Relaxed surfaces of TeIn2O6 (P42/mnm)

Miller indices refer to the conventional cell with roughly a = 4.8 Å, c = 9.6 Å. A slab's termination, or an adsorbate's site, needn't be the most stable one. Unless it was free, the lattice is the bulk crystal's, which may come from another functional.

A (110) slab (16 In, 48 O and 8 Te atoms), relaxed in r2SCAN+rVV10:
72
Lattice="6.7394 0 0 0 9.5575 0 0 0 27.3559" pbc="T T F"
O 0 0 7.032
O 0 3.369 7.122
O 0 6.189 7.122
In 0 1.584 8.242
In 0 7.974 8.242
Te 0 4.779 8.339
O 2.017 4.779 8.392
O 4.722 4.779 8.392
O 2.147 1.423 8.535
O 4.592 1.423 8.535
O 2.147 8.134 8.535
O 4.592 8.134 8.535
In 3.37 3.197 8.718
In 3.37 6.361 8.718
Te 3.37 0 8.862
O 0 3.335 9.685
O 0 6.223 9.685
O 0 0 9.972
O 3.37 0 10.698
O 3.37 3.301 10.804
O 3.37 6.257 10.804
In 0 3.199 11.801
In 0 6.358 11.801
Te 0 0 11.852
O 1.271 1.467 11.948
O 5.468 1.467 11.948
O 1.452 4.779 11.947
O 5.287 4.779 11.947
O 1.271 8.091 11.948
O 5.468 8.091 11.948
Te 3.37 4.779 12.065
In 3.37 1.61 12.194
In 3.37 7.948 12.194
O 3.37 3.366 13.365
O 3.37 6.191 13.365
O 3.37 0 13.552
O 0 0 13.804
O 0 3.366 13.991
O 0 6.191 13.991
In 0 1.61 15.162
In 0 7.948 15.162
Te 0 4.779 15.291
O 2.099 1.467 15.408
O 4.641 1.467 15.408
O 1.917 4.779 15.409
O 4.822 4.779 15.409
O 2.099 8.091 15.408
O 4.641 8.091 15.408
Te 3.37 0 15.504
In 3.37 3.199 15.555
In 3.37 6.358 15.555
O 0 3.301 16.552
O 0 6.257 16.552
O 0 0 16.658
O 3.37 0 17.384
O 3.37 3.335 17.671
O 3.37 6.223 17.671
Te 0 0 18.494
In 0 3.197 18.638
In 0 6.361 18.638
O 1.223 1.423 18.821
O 5.517 1.423 18.821
O 1.223 8.134 18.821
O 5.517 8.134 18.821
O 1.353 4.779 18.964
Te 3.37 4.779 19.017
O 5.387 4.779 18.964
In 3.37 1.584 19.114
In 3.37 7.974 19.114
O 3.37 3.369 20.234
O 3.37 6.189 20.234
O 3.37 0 20.324

A (110) slab (16 In, 48 O and 8 Te atoms), relaxed in r2SCAN+rVV10:
72
Lattice="6.7394 0 0 0 9.5575 0 0 0 28.2816" pbc="T T F"
O 0 0 7.151
O 3.37 3.29 7.766
O 3.37 6.268 7.766
Te 0 0 8.936
O 1.368 4.779 8.86
Te 3.37 4.779 8.894
O 5.371 4.779 8.86
O 1.296 1.501 9.081
O 5.443 1.501 9.081
In 0 3.185 9.097
In 0 6.373 9.097
O 1.296 8.057 9.081
O 5.443 8.057 9.081
In 3.37 1.716 9.192
In 3.37 7.842 9.192
O 3.37 3.448 10.351
O 3.37 6.11 10.351
O 3.37 0 10.472
O 0 0 10.917
O 0 3.351 11.196
O 0 6.206 11.196
Te 3.37 0 12.439
O 2.112 1.451 12.409
O 4.628 1.451 12.409
In 0 1.564 12.397
In 3.37 3.211 12.449
In 3.37 6.347 12.449
In 0 7.994 12.397
O 2.112 8.107 12.409
O 4.628 8.107 12.409
Te 0 4.779 12.493
O 1.913 4.779 12.514
O 4.827 4.779 12.514
O 0 3.29 13.718
O 0 6.268 13.718
O 0 0 13.91
O 3.37 0 14.371
O 3.37 3.29 14.564
O 3.37 6.268 14.564
Te 0 0 15.843
In 0 3.211 15.833
O 1.457 4.779 15.767
Te 3.37 4.779 15.789
O 5.282 4.779 15.767
In 0 6.347 15.833
O 1.258 1.451 15.873
O 5.481 1.451 15.873
In 3.37 1.564 15.884
In 3.37 7.994 15.884
O 1.258 8.107 15.873
O 5.481 8.107 15.873
O 3.37 3.351 17.085
O 3.37 6.206 17.085
O 3.37 0 17.365
O 0 0 17.81
O 0 3.448 17.931
O 0 6.11 17.931
In 0 1.716 19.089
In 0 7.842 19.089
O 2.074 1.501 19.201
O 4.666 1.501 19.201
In 3.37 3.185 19.185
In 3.37 6.373 19.185
O 2.074 8.057 19.201
O 4.666 8.057 19.201
Te 3.37 0 19.346
Te 0 4.779 19.388
O 2.002 4.779 19.422
O 4.738 4.779 19.422
O 0 3.29 20.515
O 0 6.268 20.515
O 3.37 0 21.131

A (100) slab (12 In, 36 O and 6 Te atoms), relaxed in r2SCAN+rVV10:
54
Lattice="4.7655 0 0 0 9.5575 0 0 0 28.3091" pbc="T T F"
O 0.497 4.779 6.895
O 0.856 1.381 7.153
O 0.856 8.177 7.153
In 0.054 3.189 8.02
In 0.054 6.368 8.02
Te 0.179 0 8.202
O 3.774 1.415 8.87
O 3.774 8.143 8.87
O 3.598 4.779 9.044
O 1.351 0 9.653
O 1.418 3.293 9.686
O 1.418 6.265 9.686
Te 2.372 4.779 10.497
In 2.467 1.605 10.565
In 2.467 7.952 10.565
O 3.344 3.347 11.386
O 3.344 6.21 11.386
O 3.529 0 11.511
O 1.1 4.779 11.952
O 0.986 1.454 12.1
O 0.986 8.104 12.1
In 0.037 3.2 12.939
In 0.037 6.358 12.939
Te 0.053 0 12.957
O 3.868 1.45 13.801
O 3.868 8.108 13.801
O 3.737 4.779 13.935
O 1.355 0 14.374
O 1.485 3.329 14.508
O 1.485 6.229 14.508
In 2.42 1.579 15.37
Te 2.436 4.779 15.352
In 2.42 7.979 15.37
O 3.369 3.325 16.209
O 3.369 6.232 16.209
O 3.483 0 16.357
O 1.147 4.779 16.798
O 0.962 1.432 16.923
O 0.962 8.126 16.923
In 0.084 3.173 17.744
In 0.084 6.384 17.744
Te 4.755 0 17.812
O 3.801 1.486 18.623
O 3.801 8.071 18.623
O 3.734 4.779 18.656
O 1.215 0 19.265
O 1.391 3.364 19.439
O 1.391 6.193 19.439
Te 2.562 4.779 20.107
In 2.437 1.589 20.289
In 2.437 7.968 20.289
O 3.239 3.398 21.156
O 3.239 6.159 21.156
O 2.88 0 21.414

A (201) slab (20 In, 60 O and 10 Te atoms), relaxed in r2SCAN+rVV10:
90
Lattice="4.7655 0 0 0 19.7001 0 0 0 27.167" pbc="T T F"
O 0.711 6.867 7.181
O 0.833 9.651 7.715
O 3.527 3.388 7.845
In 4.591 5.079 7.914
O 1.597 1.573 8.313
O 0.453 13.029 8.287
Te 0.133 8.13 8.483
O 3.617 6.715 8.838
O 3.702 17.859 8.991
In 2.581 19.512 8.985
O 1.457 4.569 9.056
In 0.029 11.259 9.078
Te 2.448 2.897 9.372
O 3.744 9.363 9.433
O 0.985 16.195 9.432
In 0.029 14.316 9.771
O 3.581 1.432 9.906
O 1.287 7.76 9.891
O 1.03 19.012 10.215
In 2.431 5.986 10.433
O 3.552 12.515 10.409
O 3.505 4.159 10.493
Te 0.009 17.354 10.518
O 1.385 10.922 10.707
O 1.26 2.59 10.884
O 3.726 15.782 10.99
In 2.453 9.119 11.15
In 0.092 0.789 11.424
O 1.348 13.766 11.374
O 3.541 7.333 11.65
O 3.762 18.625 11.655
O 0.981 5.751 11.884
Te 2.349 12.195 11.854
O 1.212 17.05 12.038
In 0.047 3.847 12.176
O 3.337 10.586 12.364
In 2.333 15.284 12.548
O 0.998 8.576 12.618
O 3.718 2.113 12.723
O 1.471 0.549 12.967
O 3.299 13.404 13.011
Te 0.048 6.973 13.061
O 1.078 11.845 13.277
In 2.408 18.315 13.289
O 3.845 5.348 13.459
O 1.462 3.375 13.709
In 0.025 10.108 13.878
O 3.461 16.578 13.89
Te 2.431 1.75 14.106
O 3.854 8.174 14.2
O 0.917 15.019 14.156
O 1.335 6.611 14.444
O 3.381 0.147 14.549
In 4.716 13.139 14.619
O 0.954 17.837 14.803
In 2.43 4.876 14.991
O 3.594 11.373 15.129
O 3.364 2.972 15.283
Te 4.731 16.228 15.313
O 1.158 1.39 15.518
O 1.379 9.798 15.512
In 2.475 7.934 15.743
O 3.731 14.657 15.793
In 0.07 19.304 16.017
O 1.343 12.641 16.177
O 3.643 6.133 16.283
O 3.768 17.501 16.46
Te 2.392 11.069 16.649
In 0.049 2.737 16.734
O 1.122 4.564 16.674
O 1.17 15.908 16.758
O 3.413 9.411 16.952
O 3.669 0.963 17.276
O 1.199 7.291 17.261
In 2.412 14.107 17.396
O 3.368 12.229 17.735
O 1.362 19.06 17.734
Te 0.066 5.826 17.795
O 3.84 4.154 18.111
In 2.411 17.164 18.089
In 0.198 8.911 18.182
O 1.32 10.564 18.176
O 1.234 2.008 18.329
Te 2.515 0.593 18.684
O 3.979 7.15 18.854
O 2.835 15.394 18.88
In 2.208 3.644 19.253
O 1.144 5.335 19.322
O 3.216 18.773 19.452
O 3.094 1.856 19.986

A (101) slab (12 In, 36 O and 6 Te atoms), relaxed in r2SCAN+rVV10:
54
Lattice="4.7655 0 0 0 10.6797 0 0 0 25.7501" pbc="T T F"
O 1.574 2.134 7.148
O 3.497 3.996 7.077
O 0.809 7.474 7.148
O 3.651 9.336 7.077
In 2.582 0.317 7.431
In 4.566 5.657 7.431
Te 2.414 3.225 8.474
O 1.382 4.867 8.477
Te 4.734 8.565 8.474
O 1.001 10.207 8.477
O 3.551 1.671 8.694
O 3.598 7.01 8.694
O 3.414 4.224 9.843
O 3.734 9.564 9.843
O 1.214 2.583 9.873
O 1.168 7.923 9.873
In 0.078 0.742 10.038
In 2.305 6.082 10.038
In 4.747 3.561 11.394
In 2.401 8.901 11.394
O 1.452 0.143 11.477
O 0.931 5.483 11.477
O 3.691 1.715 11.599
O 3.457 7.055 11.599
O 1.435 2.765 12.769
O 0.948 8.105 12.769
Te 2.383 1.087 12.875
Te 0 6.427 12.875
O 3.818 4.748 12.982
O 3.331 10.088 12.982
O 1.075 0.459 14.151
O 1.308 5.799 14.151
O 3.313 2.031 14.273
O 3.835 7.37 14.273
In 2.364 3.953 14.356
In 0.019 9.292 14.356
In 4.688 1.432 15.712
In 2.461 6.772 15.712
O 1.031 3.29 15.907
O 3.597 4.931 15.878
O 1.352 8.63 15.907
O 3.551 10.271 15.878
O 1.215 0.503 17.056
O 1.168 5.843 17.056
O 3.765 2.647 17.273
Te 0.032 4.289 17.276
O 3.383 7.987 17.273
Te 2.351 9.629 17.276
In 2.183 1.857 18.319
In 0.2 7.196 18.319
O 3.192 0.04 18.602
O 3.956 5.38 18.602
O 1.114 3.518 18.673
O 1.268 8.858 18.673

A (110) slab (24 In, 72 O and 12 Te atoms), relaxed in r2SCAN+rVV10 with the first 36 atoms held:
108
Lattice="6.7394 0 0 0 9.5575 0 0 0 34.0953" pbc="T T F"
O 0 0 13.909
O 0 3.332 14.107
O 0 6.226 14.107
Te 3.37 0 15.363
O 2.114 1.447 15.363
O 4.625 1.447 15.363
In 0 1.581 15.363
In 3.37 3.198 15.363
Te 0 4.779 15.363
O 1.916 4.779 15.363
O 4.823 4.779 15.363
In 3.37 6.36 15.363
In 0 7.976 15.363
O 2.114 8.11 15.363
O 4.625 8.11 15.363
O 0 3.332 16.619
O 0 6.226 16.619
O 0 0 16.816
O 3.37 0 17.279
O 3.37 3.332 17.477
O 3.37 6.226 17.477
Te 0 0 18.732
O 1.256 1.447 18.732
O 5.484 1.447 18.732
In 3.37 1.581 18.732
In 0 3.198 18.732
O 1.453 4.779 18.732
Te 3.37 4.779 18.732
O 5.286 4.779 18.732
In 0 6.36 18.732
In 3.37 7.976 18.732
O 1.256 8.11 18.732
O 5.484 8.11 18.732
O 3.37 3.332 19.988
O 3.37 6.226 19.988
O 3.37 0 20.186
O 0 0 7.111
O 0 3.361 7.184
O 0 6.197 7.184
In 0 1.584 8.328
In 0 7.973 8.328
Te 0 4.779 8.395
O 2.016 4.779 8.384
O 4.723 4.779 8.384
O 2.15 1.427 8.494
O 4.589 1.427 8.494
O 2.15 8.131 8.494
O 4.589 8.131 8.494
In 3.37 3.197 8.642
In 3.37 6.361 8.642
Te 3.37 0 8.797
O 0 3.34 9.752
O 0 6.217 9.752
O 0 0 10.051
O 3.37 0 10.634
O 3.37 3.307 10.728
O 3.37 6.25 10.728
Te 0 0 11.949
In 0 3.196 11.903
In 0 6.362 11.903
O 1.272 1.467 11.995
O 5.467 1.467 11.995
O 1.454 4.779 11.951
Te 3.37 4.779 11.979
O 5.286 4.779 11.951
O 1.272 8.09 11.995
O 5.467 8.09 11.995
In 3.37 1.608 12.089
In 3.37 7.949 12.089
O 3.37 3.358 13.262
O 3.37 6.2 13.262
O 3.37 0 13.452
O 0 0 20.643
O 0 3.358 20.834
O 0 6.2 20.834
In 0 1.608 22.006
In 0 7.949 22.006
Te 3.37 0 22.146
O 2.098 1.467 22.1
O 4.642 1.467 22.1
Te 0 4.779 22.116
O 1.916 4.779 22.144
O 4.823 4.779 22.144
O 2.098 8.09 22.1
O 4.642 8.09 22.1
In 3.37 3.196 22.192
In 3.37 6.362 22.192
O 0 3.307 23.367
O 0 6.25 23.367
O 0 0 23.462
O 3.37 0 24.045
O 3.37 3.34 24.343
O 3.37 6.217 24.343
Te 0 0 25.299
In 0 3.197 25.453
In 0 6.361 25.453
O 1.22 1.427 25.602
O 5.52 1.427 25.602
O 1.22 8.131 25.602
O 5.52 8.131 25.602
O 1.353 4.779 25.711
Te 3.37 4.779 25.701
O 5.386 4.779 25.711
In 3.37 1.584 25.767
In 3.37 7.973 25.767
O 3.37 3.361 26.911
O 3.37 6.197 26.911
O 3.37 0 26.984
